Relaxed structures from a DFT study of these cases:
- (cyclopentadienyl)tris(dimethylamido)hafnium adsorbed on a full inhibitor layer of acetic acid (bound by AcOH → C2H3O2* + ½ H2; 6.7 per nm²) on bare Cu(111)
- the reaction HfCp(NMe2)3 → C11H22HfN3* + H* (by C-H scission; HfCp(NMe2)3 = (cyclopentadienyl)tris(dimethylamido)hafnium) at a full inhibitor layer of acetic acid (bound by AcOH → C2H3O2* + ½ H2; 6.7 per nm²) on bare Cu(111)
- the reaction [C2H3O2]* + HfCp(NMe2)3 → NMe2* + [C2H3O2]Hf(C5H5)(NMe2)2* (HfCp(NMe2)3 = (cyclopentadienyl)tris(dimethylamido)hafnium) at a full inhibitor layer of acetic acid (bound by AcOH → C2H3O2* + ½ H2; 6.7 per nm²) on bare Cu(111)
- (cyclopentadienyl)tris(dimethylamido)hafnium adsorbed on a full inhibitor layer of acetic acid (bound by AcOH → C2H3O2* + ½ H2; 6.7 per nm²), less one molecule per cell, on bare Cu(111)
- the reaction HfCp(NMe2)3 → C11H22HfN3* + H* (by C-H scission; HfCp(NMe2)3 = (cyclopentadienyl)tris(dimethylamido)hafnium) at a full inhibitor layer of acetic acid (bound by AcOH → C2H3O2* + ½ H2; 6.7 per nm²), less one molecule per cell, on bare Cu(111)
- the reaction HfCp(NMe2)3 → Hf(C5H5)(NMe2)2* + NMe2* (HfCp(NMe2)3 = (cyclopentadienyl)tris(dimethylamido)hafnium) at a full inhibitor layer of acetic acid (bound by AcOH → C2H3O2* + ½ H2; 6.7 per nm²), less one molecule per cell, on bare Cu(111)
- the reaction [C2H3O2]* + HfCp(NMe2)3 → NMe2* + [C2H3O2]Hf(C5H5)(NMe2)2* (HfCp(NMe2)3 = (cyclopentadienyl)tris(dimethylamido)hafnium) at a full inhibitor layer of acetic acid (bound by AcOH → C2H3O2* + ½ H2; 6.7 per nm²), less one molecule per cell, on bare Cu(111)

They can include metastable forms and reference structures, such as a clean host or a free molecule. Learned potentials proposed many of the starting structures, and made any amorphous part.

A slab (C31Cu108H53HfN3O20), relaxed in r2SCAN+rVV10 with the first 54 atoms held:
216
Lattice="13.0813 0 0 -6.5407 11.3288 0 0 0 30" pbc="T T F"
Cu 2.907 0 6
Cu 7.267 0 6
Cu 11.628 0 6
Cu 0.727 1.259 6
Cu 5.087 1.259 6
Cu 9.448 1.259 6
Cu -1.454 2.518 6
Cu 2.907 2.518 6
Cu 7.267 2.518 6
Cu 0.727 3.776 6
Cu 5.087 3.776 6
Cu 9.448 3.776 6
Cu -1.454 5.035 6
Cu 2.907 5.035 6
Cu 7.267 5.035 6
Cu -3.634 6.294 6
Cu 0.727 6.294 6
Cu 5.087 6.294 6
Cu -1.454 7.553 6
Cu 2.907 7.553 6
Cu 7.267 7.553 6
Cu -3.634 8.811 6
Cu 0.727 8.811 6
Cu 5.087 8.811 6
Cu -5.814 10.07 6
Cu -1.453 10.07 6
Cu 2.907 10.07 6
Cu 1.454 0 8.056
Cu 5.814 0 8.056
Cu 10.174 0 8.056
Cu -0.727 1.259 8.056
Cu 3.634 1.259 8.056
Cu 7.994 1.259 8.056
Cu 1.454 2.518 8.056
Cu 5.814 2.518 8.056
Cu 10.174 2.518 8.056
Cu -0.727 3.776 8.056
Cu 3.634 3.776 8.056
Cu 7.994 3.776 8.056
Cu -2.907 5.035 8.056
Cu 1.454 5.035 8.056
Cu 5.814 5.035 8.056
Cu -0.727 6.294 8.056
Cu 3.634 6.294 8.056
Cu 7.994 6.294 8.056
Cu -2.907 7.553 8.056
Cu 1.454 7.553 8.056
Cu 5.814 7.553 8.056
Cu -5.087 8.811 8.056
Cu -0.727 8.811 8.056
Cu 3.634 8.811 8.056
Cu -2.907 10.07 8.056
Cu 1.454 10.07 8.056
Cu 5.814 10.07 8.056
Cu 6.513 1.239 10.061
Cu 10.898 1.242 10.142
Cu 4.342 2.49 10.143
Cu 8.737 2.499 10.083
Cu 2.157 3.733 10.086
Cu 6.537 3.754 10.068
Cu 10.895 3.757 10.149
Cu -0.021 5 10.123
Cu 4.358 5.014 10.075
Cu 8.694 5.004 10.088
Cu -2.183 6.271 10.073
Cu 2.158 6.285 10.087
Cu 6.52 6.285 10.122
Cu -0.004 7.538 10.056
Cu 4.349 7.54 10.132
Cu 8.694 7.559 10.082
Cu -2.207 8.806 10.126
Cu 2.195 8.801 10.082
Cu 6.533 8.796 10.15
Cu -0.022 10.048 10.057
Cu -2.203 11.313 10.126
Cu 2.2 11.315 10.1
Cu 2.167 1.246 10.157
Cu -0.004 2.487 10.168
Cu -4.383 10.051 10.165
Cu 4.361 10.061 10.151
Cu 6.538 11.311 10.186
Cu 7.264 2.453 12.028
Cu 2.895 5.025 12.017
Cu 9.436 6.26 12.007
Cu 0.724 8.819 12.032
Cu 0.71 11.299 12.02
Cu 5.116 3.747 12.094
Cu 7.243 4.979 12.129
Cu 0.707 6.291 12.1
Cu -1.445 7.534 12.063
Cu 2.846 7.515 12.143
Cu -1.426 10.039 12.141
Cu 0.758 1.243 12.246
Cu 5.116 1.24 12.178
Cu 9.401 1.258 12.165
Cu 2.94 2.55 12.201
Cu 11.619 2.519 12.175
Cu 0.725 3.79 12.165
Cu 9.401 3.785 12.153
Cu -1.519 5.023 12.188
Cu 5.017 6.269 12.152
Cu 7.266 7.471 12.16
Cu -3.619 8.748 12.192
Cu 5.06 8.778 12.154
Cu 7.254 10.013 12.235
Cu 2.856 10.052 12.165
Cu -3.616 11.292 12.152
Cu 5.042 11.327 12.202
O -0.317 7.155 13.744
O 6.147 4.153 13.847
O 8.634 1.603 13.994
O 1.125 4.292 14.042
O 7.718 6.927 14.049
O -0.913 10.162 14.034
O 2.951 0.009 14.085
O 11.418 0.214 14.142
O 5.578 1.083 14.102
O 11.602 2.449 14.115
O 3.106 3.237 14.111
O 9.023 3.812 14.104
O 4.865 5.964 14.119
O 2.517 7.582 14.082
O -3.438 8.086 14.075
O 5.133 8.749 14.086
O 2.32 9.821 14.055
O 1.078 1.232 14.21
O -1.605 5.382 14.178
O 7.136 9.746 14.195
C 8.701 2.711 14.616
C 2.161 3.888 14.642
C 5.54 5.02 14.573
C -0.89 6.33 14.552
C 8.767 7.359 14.616
C 2.422 8.704 14.643
C -0.856 11.273 14.635
C 2.063 0.635 14.721
C 11.553 1.336 14.701
C 6.122 9.207 14.713
H 9.438 5.912 15.978
C -0.639 6.584 16.005
C 8.999 6.914 16.033
H 7.222 2.562 16.079
C 8.308 2.674 16.065
C 2.278 4.265 16.093
C 5.675 4.87 16.057
H 2.596 5.311 16.127
C 2.392 8.736 16.147
C -0.569 11.217 16.11
C 2.248 0.682 16.214
C 11.649 1.337 16.202
H 0.438 6.533 16.171
H -0.959 7.601 16.24
C 6.073 9.072 16.212
H 0.516 11.147 16.223
H 5.36 3.868 16.35
H 6.73 4.976 16.315
H 3.226 1.118 16.421
H 12.47 0.685 16.498
H -3.392 7.581 16.543
H 5.801 8.046 16.464
H 1.354 8.812 16.476
H 2.922 9.619 16.5
H 5.626 0.792 16.608
H 10.733 0.925 16.629
H 8.734 1.803 16.56
H -1.267 2.345 16.573
H 8.592 3.585 16.588
H 3.012 3.653 16.61
H 1.303 4.189 16.575
H 5.082 5.617 16.579
H -1.153 5.862 16.633
H 8.055 6.85 16.572
H 2.835 7.832 16.561
H 5.286 9.725 16.593
H -1.026 10.334 16.554
H -4.286 10.99 16.6
H 1.474 1.268 16.703
H 7.022 9.342 16.669
H -2.468 4.291 17.641
H 2.433 11.254 18.023
H 6.292 2.427 18.194
H 7.4 0.439 18.636
H 10.914 2.858 18.627
C 10.789 3.94 18.67
H 9.343 6.188 18.676
H 6.702 4.998 18.816
C 8.396 0.123 18.94
H -1.34 4.382 19.006
C 6.278 2.845 19.189
H 10.993 0.45 19.28
C 6.493 4.203 19.515
H 1.766 10.488 19.465
N 9.701 4.294 19.556
C 9.557 5.73 19.653
N 9.041 1.12 19.761
H -2.603 6.198 20.033
C 10.36 0.65 20.159
H 8.749 6.003 20.337
C 6.062 2.131 20.394
H 5.88 1.07 20.479
Hf 8.483 2.951 20.486
H 3.756 11.043 20.735
H 10.871 1.389 20.78
C 6.427 4.327 20.922
C 6.155 3.046 21.464
H 6.561 5.235 21.491
H -2.486 4.577 22.179
N 9.307 2.937 22.356
H 6.052 2.814 22.514
H 8.182 1.237 22.876
C 10.266 3.854 22.926
C 8.878 1.953 23.326
H 11.157 3.323 23.299
H 9.73 1.374 23.713
H 9.848 4.41 23.781
H 8.375 2.41 24.193

A slab (C31Cu108H53HfN3O20), relaxed in r2SCAN+rVV10 with the first 54 atoms held:
216
Lattice="13.0813 0 0 -6.5407 11.3288 0 0 0 30" pbc="T T F"
Cu 2.907 0 6
Cu 7.267 0 6
Cu 11.628 0 6
Cu 0.727 1.259 6
Cu 5.087 1.259 6
Cu 9.448 1.259 6
Cu -1.454 2.518 6
Cu 2.907 2.518 6
Cu 7.267 2.518 6
Cu 0.727 3.776 6
Cu 5.087 3.776 6
Cu 9.448 3.776 6
Cu -1.454 5.035 6
Cu 2.907 5.035 6
Cu 7.267 5.035 6
Cu -3.634 6.294 6
Cu 0.727 6.294 6
Cu 5.087 6.294 6
Cu -1.454 7.553 6
Cu 2.907 7.553 6
Cu 7.267 7.553 6
Cu -3.634 8.811 6
Cu 0.727 8.811 6
Cu 5.087 8.811 6
Cu -5.814 10.07 6
Cu -1.453 10.07 6
Cu 2.907 10.07 6
Cu 1.454 0 8.056
Cu 5.814 0 8.056
Cu 10.174 0 8.056
Cu -0.727 1.259 8.056
Cu 3.634 1.259 8.056
Cu 7.994 1.259 8.056
Cu 1.454 2.518 8.056
Cu 5.814 2.518 8.056
Cu 10.174 2.518 8.056
Cu -0.727 3.776 8.056
Cu 3.634 3.776 8.056
Cu 7.994 3.776 8.056
Cu -2.907 5.035 8.056
Cu 1.454 5.035 8.056
Cu 5.814 5.035 8.056
Cu -0.727 6.294 8.056
Cu 3.634 6.294 8.056
Cu 7.994 6.294 8.056
Cu -2.907 7.553 8.056
Cu 1.454 7.553 8.056
Cu 5.814 7.553 8.056
Cu -5.087 8.811 8.056
Cu -0.727 8.811 8.056
Cu 3.634 8.811 8.056
Cu -2.907 10.07 8.056
Cu 1.454 10.07 8.056
Cu 5.814 10.07 8.056
Cu 6.509 1.242 10.059
Cu 10.9 1.24 10.136
Cu 4.339 2.492 10.143
Cu 8.736 2.502 10.083
Cu 2.153 3.732 10.086
Cu 6.536 3.753 10.068
Cu 10.888 3.761 10.149
Cu -0.024 5.004 10.126
Cu 4.361 5.015 10.077
Cu 8.698 5.002 10.095
Cu -2.182 6.278 10.077
Cu 2.155 6.275 10.084
Cu 6.523 6.284 10.12
Cu 4.353 7.535 10.129
Cu 0.004 7.552 10.077
Cu 8.7 7.557 10.081
Cu -2.205 8.805 10.125
Cu 2.193 8.789 10.082
Cu 6.537 8.795 10.148
Cu -0.018 10.044 10.068
Cu 4.368 10.064 10.14
Cu -2.206 11.313 10.125
Cu 2.193 11.314 10.084
Cu 2.166 1.246 10.156
Cu -0.005 2.49 10.162
Cu -4.386 10.051 10.168
Cu 6.537 11.312 10.192
Cu 7.265 2.459 12.03
Cu 2.902 5.009 12.014
Cu 9.433 6.261 12.017
Cu 0.707 11.322 12.015
Cu 9.409 1.248 12.138
Cu 5.116 3.747 12.098
Cu 7.247 4.978 12.121
Cu 0.708 6.291 12.108
Cu -1.435 7.543 12.072
Cu 2.866 7.472 12.127
Cu 0.752 8.84 12.084
Cu 5.053 8.777 12.144
Cu -1.427 10.044 12.132
Cu 2.89 10.051 12.119
Cu 11.578 0.002 12.228
Cu 0.747 1.246 12.241
Cu 5.109 1.242 12.173
Cu 2.931 2.545 12.201
Cu 11.61 2.522 12.153
Cu 0.718 3.794 12.171
Cu 9.395 3.779 12.188
Cu -1.528 5.029 12.182
Cu 5.036 6.263 12.163
Cu 7.27 7.478 12.153
Cu -3.616 8.754 12.186
Cu 7.242 10.012 12.245
Cu -3.627 11.298 12.155
O 6.146 4.126 13.848
O -0.32 7.137 13.769
O 1.897 9.578 13.84
O 8.554 1.53 13.936
O 7.755 6.94 14.03
O -1.026 10.154 14.041
O 5.52 1.075 14.102
O 11.603 2.493 14.081
O 3.09 3.241 14.106
O 1.1 4.283 14.058
O 4.939 5.984 14.141
O 2.542 7.45 14.104
O -3.441 8.162 14.085
O 5.038 8.809 14.079
O -3.641 11.326 14.09
O 11.374 0.265 14.191
O 1.036 1.231 14.21
O 8.99 3.72 14.159
O -1.65 5.386 14.168
O 7.074 9.735 14.207
C 8.641 2.607 14.616
C 2.149 3.894 14.644
C 5.585 5.014 14.583
C -0.92 6.316 14.56
C 8.773 7.419 14.617
C 2.242 8.572 14.56
C -0.983 11.263 14.641
C 2.002 0.609 14.726
C 11.561 1.402 14.707
C 6.037 9.235 14.716
H 9.374 5.992 16.033
C -0.685 6.547 16.02
C 8.969 7.009 16.048
C 2.245 8.802 16.04
H 7.149 2.456 16.076
C 8.24 2.487 16.061
C 2.296 4.293 16.087
C 5.743 4.855 16.066
H 2.634 5.335 16.095
C -0.816 11.205 16.135
C 2.155 0.615 16.223
C 11.721 1.486 16.201
H 0.388 6.49 16.202
C 5.97 9.091 16.213
H 2.715 9.764 16.239
H 6.805 4.931 16.306
H -1.009 7.56 16.266
H 0.248 11.066 16.342
H -0.723 2.335 16.445
H 5.404 3.86 16.358
H 5.798 8.039 16.45
H 1.211 8.856 16.387
H 3.044 1.2 16.466
H 8.6 1.546 16.475
H -1.363 10.355 16.541
H 12.143 0.562 16.588
H 5.392 0.803 16.599
H 3.031 3.677 16.599
H 1.331 4.241 16.59
H 5.181 5.618 16.6
H -1.211 5.817 16.627
H 8.011 6.987 16.565
H -3.416 7.668 16.561
H 2.768 8.002 16.56
H 5.111 9.651 16.584
H -4.211 10.924 16.567
H 1.291 1.047 16.719
H 10.749 1.648 16.671
H 8.592 3.328 16.657
H 6.88 9.445 16.693
H 10.555 4.204 17.58
H 3.651 10.94 17.865
H 8.429 5.43 18.228
H 6.805 0.97 18.385
H 2.018 10.99 18.537
C 10.727 4.064 18.66
H -1.791 3.136 18.779
H 6.423 3.576 18.822
C 3.074 10.957 18.801
H 12.036 0.677 19.041
H -1.716 4.895 18.999
C 8.764 5.267 19.263
H 3.268 9.996 19.306
C 6.764 1.445 19.353
N 9.484 4.021 19.406
H 9.4 6.124 19.529
N 9.998 0.751 19.626
C 6.554 2.821 19.583
C 11.414 0.646 19.949
H 7.887 5.296 19.91
Hf 8.93 2.327 20.399
H 5.095 11.025 20.459
C 6.919 0.805 20.607
H 11.729 1.461 20.604
H 0.566 11.082 20.764
C 6.588 3.039 20.98
H 6.474 3.988 21.483
C 6.81 1.79 21.614
H -2.624 4.632 21.955
N 9.92 2.622 22.157
H 9.562 0.617 22.685
H 6.892 1.627 22.678
C 10.497 3.832 22.696
H -1.532 3.681 22.981
C 9.98 1.535 23.111
H 11.018 1.313 23.402
H 9.969 4.174 23.6
H 9.426 1.759 24.036

A slab (C31Cu108H53HfN3O20), relaxed in r2SCAN+rVV10 with the first 54 atoms held:
216
Lattice="13.0813 0 0 -6.5407 11.3288 0 0 0 30" pbc="T T F"
Cu 2.907 0 6
Cu 7.267 0 6
Cu 11.628 0 6
Cu 0.727 1.259 6
Cu 5.087 1.259 6
Cu 9.448 1.259 6
Cu -1.454 2.518 6
Cu 2.907 2.518 6
Cu 7.267 2.518 6
Cu 0.727 3.776 6
Cu 5.087 3.776 6
Cu 9.448 3.776 6
Cu -1.454 5.035 6
Cu 2.907 5.035 6
Cu 7.267 5.035 6
Cu -3.634 6.294 6
Cu 0.727 6.294 6
Cu 5.087 6.294 6
Cu -1.454 7.553 6
Cu 2.907 7.553 6
Cu 7.267 7.553 6
Cu -3.634 8.811 6
Cu 0.727 8.811 6
Cu 5.087 8.811 6
Cu -5.814 10.07 6
Cu -1.453 10.07 6
Cu 2.907 10.07 6
Cu 1.454 0 8.056
Cu 5.814 0 8.056
Cu 10.174 0 8.056
Cu -0.727 1.259 8.056
Cu 3.634 1.259 8.056
Cu 7.994 1.259 8.056
Cu 1.454 2.518 8.056
Cu 5.814 2.518 8.056
Cu 10.174 2.518 8.056
Cu -0.727 3.776 8.056
Cu 3.634 3.776 8.056
Cu 7.994 3.776 8.056
Cu -2.907 5.035 8.056
Cu 1.454 5.035 8.056
Cu 5.814 5.035 8.056
Cu -0.727 6.294 8.056
Cu 3.634 6.294 8.056
Cu 7.994 6.294 8.056
Cu -2.907 7.553 8.056
Cu 1.454 7.553 8.056
Cu 5.814 7.553 8.056
Cu -5.087 8.811 8.056
Cu -0.727 8.811 8.056
Cu 3.634 8.811 8.056
Cu -2.907 10.07 8.056
Cu 1.454 10.07 8.056
Cu 5.814 10.07 8.056
Cu 6.531 1.231 10.064
Cu 4.339 2.504 10.099
Cu 8.738 2.499 10.093
Cu 2.159 3.735 10.079
Cu 10.892 3.738 10.129
Cu 6.55 3.76 10.054
Cu -0.01 5.002 10.097
Cu 4.351 5.027 10.067
Cu 8.716 5.032 10.13
Cu -2.193 6.284 10.109
Cu 2.154 6.294 10.08
Cu 6.513 6.284 10.125
Cu -0.021 7.526 10.075
Cu 4.352 7.541 10.135
Cu 8.695 7.542 10.104
Cu -2.176 8.791 10.09
Cu 2.203 8.811 10.075
Cu 6.541 8.79 10.148
Cu -4.388 10.07 10.126
Cu -0.018 10.054 10.062
Cu -2.199 11.311 10.118
Cu 2.193 11.313 10.137
Cu 2.173 1.246 10.159
Cu 10.89 1.236 10.16
Cu -0.013 2.483 10.175
Cu 4.361 10.059 10.156
Cu 6.533 11.309 10.178
Cu 7.256 2.459 12.021
Cu 5.099 3.763 12.038
Cu 2.876 5.038 12.009
Cu 0.744 8.794 12.003
Cu 5.086 1.266 12.092
Cu 0.739 3.765 12.145
Cu 9.398 3.774 12.149
Cu -1.478 5 12.076
Cu 7.237 4.99 12.118
Cu -3.613 6.306 12.14
Cu 0.683 6.305 12.112
Cu 2.838 7.521 12.131
Cu -3.601 8.795 12.085
Cu 0.69 11.263 12.076
Cu 0.772 1.218 12.231
Cu 9.37 1.244 12.207
Cu 11.615 2.483 12.214
Cu 2.944 2.559 12.187
Cu 4.993 6.27 12.173
Cu 7.268 7.455 12.189
Cu -1.414 7.573 12.199
Cu 5.077 8.767 12.153
Cu 2.868 10.044 12.205
Cu 7.296 9.987 12.221
Cu -1.428 10.051 12.183
Cu -3.605 11.304 12.177
Cu 5.06 11.304 12.198
H -2.227 8.861 13.038
O 6.175 4.175 13.772
O 5.53 1.469 14.018
O 1.237 4.34 13.988
O -1.44 5.006 14.003
O -0.427 7.004 14.041
O -0.296 10.673 13.986
O 8.807 1.556 14.138
O 9.051 3.79 14.102
O -3.489 6.797 14.111
O 2.491 7.57 14.062
O 5.233 8.679 14.086
O 3.045 0.016 14.163
O 11.552 0.102 14.152
O 1.143 1.202 14.194
O 11.652 2.34 14.185
O 3.14 3.168 14.158
O 4.719 5.828 14.153
O 7.363 6.783 14.168
O 7.263 9.64 14.2
O 2.566 9.816 14.157
C 5.468 4.913 14.544
C 6.024 0.456 14.562
C 2.231 3.898 14.631
C -0.907 5.962 14.593
C 2.149 0.687 14.742
C 11.672 1.209 14.733
C 8.934 2.686 14.69
C 8.493 6.7 14.712
C 2.539 8.672 14.674
C 6.237 9.106 14.704
H -2.113 9.109 15.198
C 6.366 0.558 16.019
C 5.57 4.585 16.005
H -3.741 9.474 16.02
H 5.195 3.568 16.138
C 2.303 4.338 16.072
H 2.547 5.404 16.068
C -0.87 5.882 16.095
C -2.679 9.276 16.114
H 7.29 0.017 16.217
C 2.311 0.903 16.228
C 11.856 1.147 16.231
C 8.97 2.728 16.201
C 8.562 6.441 16.198
C 2.588 8.573 16.18
C 6.192 8.953 16.201
H 6.454 1.6 16.315
H 6.619 4.596 16.289
H 8.987 5.445 16.336
H -0.301 8.818 16.256
H 12.746 0.552 16.429
H 3.364 1.088 16.45
H -1.061 4.857 16.413
H 5.869 7.94 16.445
H 3.54 8.11 16.443
H 9.867 3.271 16.503
H 1.323 4.212 16.532
H 0.086 6.236 16.474
H -1.664 6.531 16.469
H 1.795 7.912 16.532
H 5.551 0.1 16.579
H 1.705 1.742 16.559
H 8.978 1.728 16.625
H 8.104 3.273 16.576
H 3.056 3.788 16.628
H 5.001 5.285 16.613
H 7.166 9.158 16.645
H 2.513 9.554 16.646
H 5.456 9.653 16.6
H 11.003 0.638 16.684
H -1.106 2.141 16.66
H 7.583 6.502 16.665
H -3.84 7.156 16.662
H 1.995 0.01 16.775
C -0.664 8.938 17.279
N -2.107 9.232 17.281
H -0.475 8.021 17.84
H -0.117 9.745 17.766
H -2.277 6.398 18.519
H 6.599 10.724 18.534
H 4.634 0.419 18.562
H 8.23 6.98 18.946
H 6.352 0.386 18.954
H 1.508 1.285 18.967
H 7.097 9.092 18.966
Hf -2.898 9.409 19.338
C 7.155 10.135 19.274
C 5.348 0.348 19.396
C -2.671 6.911 19.383
N -4.551 10.597 19.372
C -4.037 7.215 19.615
C 1.98 0.674 19.748
H 2.985 1.057 19.914
H 5.213 1.25 20.009
H 6.634 10.244 20.237
N -1.395 10.46 20.171
C -1.927 7.386 20.485
H -0.854 7.326 20.596
H 1.407 0.824 20.674
H 0.603 10.342 20.825
C -4.135 7.875 20.861
C -0.419 10.355 21.229
H 8.04 8.249 21.312
C -2.83 7.993 21.395
H -0.566 9.446 21.807
H -0.484 11.211 21.915
H -2.576 8.465 22.332

A slab (C31Cu108H53HfN3O20), relaxed in r2SCAN+rVV10 with the first 54 atoms held:
216
Lattice="13.0813 0 0 -6.5407 11.3288 0 0 0 30" pbc="T T F"
Cu 2.907 0 6
Cu 7.267 0 6
Cu 11.628 0 6
Cu 0.727 1.259 6
Cu 5.087 1.259 6
Cu 9.448 1.259 6
Cu -1.454 2.518 6
Cu 2.907 2.518 6
Cu 7.267 2.518 6
Cu 0.727 3.776 6
Cu 5.087 3.776 6
Cu 9.448 3.776 6
Cu -1.454 5.035 6
Cu 2.907 5.035 6
Cu 7.267 5.035 6
Cu -3.634 6.294 6
Cu 0.727 6.294 6
Cu 5.087 6.294 6
Cu -1.454 7.553 6
Cu 2.907 7.553 6
Cu 7.267 7.553 6
Cu -3.634 8.811 6
Cu 0.727 8.811 6
Cu 5.087 8.811 6
Cu -5.814 10.07 6
Cu -1.453 10.07 6
Cu 2.907 10.07 6
Cu 1.454 0 8.056
Cu 5.814 0 8.056
Cu 10.174 0 8.056
Cu -0.727 1.259 8.056
Cu 3.634 1.259 8.056
Cu 7.994 1.259 8.056
Cu 1.454 2.518 8.056
Cu 5.814 2.518 8.056
Cu 10.174 2.518 8.056
Cu -0.727 3.776 8.056
Cu 3.634 3.776 8.056
Cu 7.994 3.776 8.056
Cu -2.907 5.035 8.056
Cu 1.454 5.035 8.056
Cu 5.814 5.035 8.056
Cu -0.727 6.294 8.056
Cu 3.634 6.294 8.056
Cu 7.994 6.294 8.056
Cu -2.907 7.553 8.056
Cu 1.454 7.553 8.056
Cu 5.814 7.553 8.056
Cu -5.087 8.811 8.056
Cu -0.727 8.811 8.056
Cu 3.634 8.811 8.056
Cu -2.907 10.07 8.056
Cu 1.454 10.07 8.056
Cu 5.814 10.07 8.056
Cu 6.533 1.225 10.062
Cu 4.342 2.516 10.102
Cu 8.738 2.496 10.091
Cu 2.162 3.736 10.073
Cu 6.548 3.761 10.06
Cu 10.894 3.75 10.139
Cu -0.008 5 10.092
Cu 4.365 5.028 10.062
Cu 8.709 5.026 10.12
Cu -2.191 6.284 10.1
Cu 2.157 6.291 10.074
Cu 6.524 6.291 10.13
Cu -0.019 7.525 10.076
Cu 4.354 7.548 10.121
Cu 8.699 7.55 10.104
Cu -2.181 8.796 10.077
Cu 2.196 8.816 10.076
Cu 6.544 8.794 10.147
Cu -4.387 10.077 10.13
Cu -0.017 10.056 10.076
Cu -2.201 11.314 10.117
Cu 10.882 1.235 10.151
Cu 2.176 1.25 10.164
Cu -0.012 2.477 10.156
Cu 4.355 10.061 10.155
Cu 2.182 11.314 10.156
Cu 6.53 11.311 10.177
Cu 7.255 2.46 12.012
Cu 2.903 5.03 11.996
Cu 0.729 8.782 12.023
Cu 5.085 1.268 12.072
Cu 0.745 3.75 12.119
Cu 5.114 3.774 12.071
Cu -1.484 4.976 12.109
Cu 7.234 4.985 12.129
Cu -3.628 6.288 12.1
Cu 0.732 6.284 12.102
Cu 5.01 6.283 12.144
Cu 2.848 7.524 12.108
Cu -3.6 8.806 12.091
Cu 5.077 8.777 12.144
Cu 0.669 11.256 12.122
Cu 0.769 1.216 12.228
Cu 9.359 1.245 12.218
Cu 11.612 2.497 12.185
Cu 2.949 2.565 12.194
Cu 9.406 3.773 12.151
Cu 7.276 7.463 12.209
Cu -1.441 7.605 12.163
Cu -1.438 10.05 12.186
Cu 2.854 10.045 12.214
Cu 7.297 9.994 12.219
Cu -3.602 11.313 12.189
Cu 5.05 11.315 12.19
H -2.203 8.849 13.084
O -0.773 6.184 13.57
O 6.196 4.271 13.863
O 5.495 1.582 13.971
O 1.126 4.211 13.992
O -3.449 6.643 14.042
O 2.374 7.551 14.013
O 11.514 0.135 14.145
O 11.63 2.369 14.147
O 9.077 3.795 14.113
O 4.715 5.929 14.107
O 5.221 8.714 14.072
O -0.239 10.825 14.087
O 3.033 0.039 14.183
O 1.121 1.213 14.198
O 8.778 1.569 14.16
O 3.131 3.227 14.154
O 7.423 6.895 14.23
O 7.236 9.703 14.2
O 2.556 9.787 14.167
C 5.979 0.611 14.597
C 2.169 3.889 14.626
C 5.468 5.047 14.568
C 11.623 1.245 14.716
C 8.894 2.699 14.707
C 8.568 6.715 14.709
C 2.481 8.636 14.66
C 6.205 9.176 14.699
C 2.116 0.689 14.754
C -0.829 6.239 14.888
H -2.328 4.765 15.137
H -1.905 9.428 15.191
H -0.706 4.163 15.297
O -0.487 7.23 15.518
C -1.348 5.004 15.55
H -3.602 9.215 15.94
C 2.244 4.408 16.038
H 2.538 5.459 15.966
C 6.168 0.811 16.076
C 5.532 4.854 16.057
C -2.525 9.283 16.073
C 11.743 1.207 16.221
C 8.819 2.771 16.216
C 8.719 6.534 16.201
C 2.539 8.482 16.157
C 6.123 9.058 16.197
C 2.247 0.866 16.251
H 6.164 1.873 16.305
H 5.235 3.829 16.285
H 7.096 0.347 16.402
H 6.56 4.995 16.385
H 8.62 5.467 16.409
H 3.482 7.982 16.392
H 5.9 8.018 16.443
H -0.113 9.496 16.352
H 12.614 0.603 16.473
H 3.276 1.148 16.478
H 7.91 3.304 16.497
H 1.259 4.37 16.503
H -3.36 6.829 16.508
H 1.721 7.835 16.473
H 5.333 0.34 16.595
H 10.863 0.712 16.636
H 1.563 1.626 16.62
H -1.232 2.205 16.642
H 9.674 3.337 16.586
H 2.975 3.864 16.632
H -1.405 5.141 16.63
H 4.88 5.556 16.572
H 5.295 9.674 16.551
H 8.806 1.781 16.662
H 2.5 9.448 16.659
H 7.051 9.37 16.678
H -4.518 11.243 16.744
H 7.953 7.08 16.751
N -2.005 9.191 17.246
C -0.538 9.287 17.331
H -0.139 8.336 17.672
H -0.27 10.067 18.046
H -1.128 6.5 18.224
H 3.631 0.09 18.52
H 6.294 8.44 18.682
H 9.409 5.88 18.752
H 6.806 10.742 18.766
H 5.192 0.749 18.988
H 7.5 7.209 19.047
C -1.652 6.725 19.142
C 7.131 8.19 19.342
Hf -2.897 8.882 19.255
N -4.911 9.207 19.265
C 4.27 0.307 19.388
C -3.004 6.404 19.421
C -5.524 10.504 19.531
H -4.793 11.31 19.539
H 3.753 1.069 19.986
N -1.988 10.433 20.16
C -1.132 7.417 20.26
H -0.134 7.82 20.345
H 6.73 8.117 20.364
H -6.034 10.503 20.504
C -3.321 6.902 20.705
H -0.122 11.131 20.836
H 8.803 6.833 21.197
C -2.166 7.536 21.221
C -1.061 10.714 21.229
H -0.822 9.811 21.787
H 5.067 0.123 21.93
H -2.096 8.023 22.181
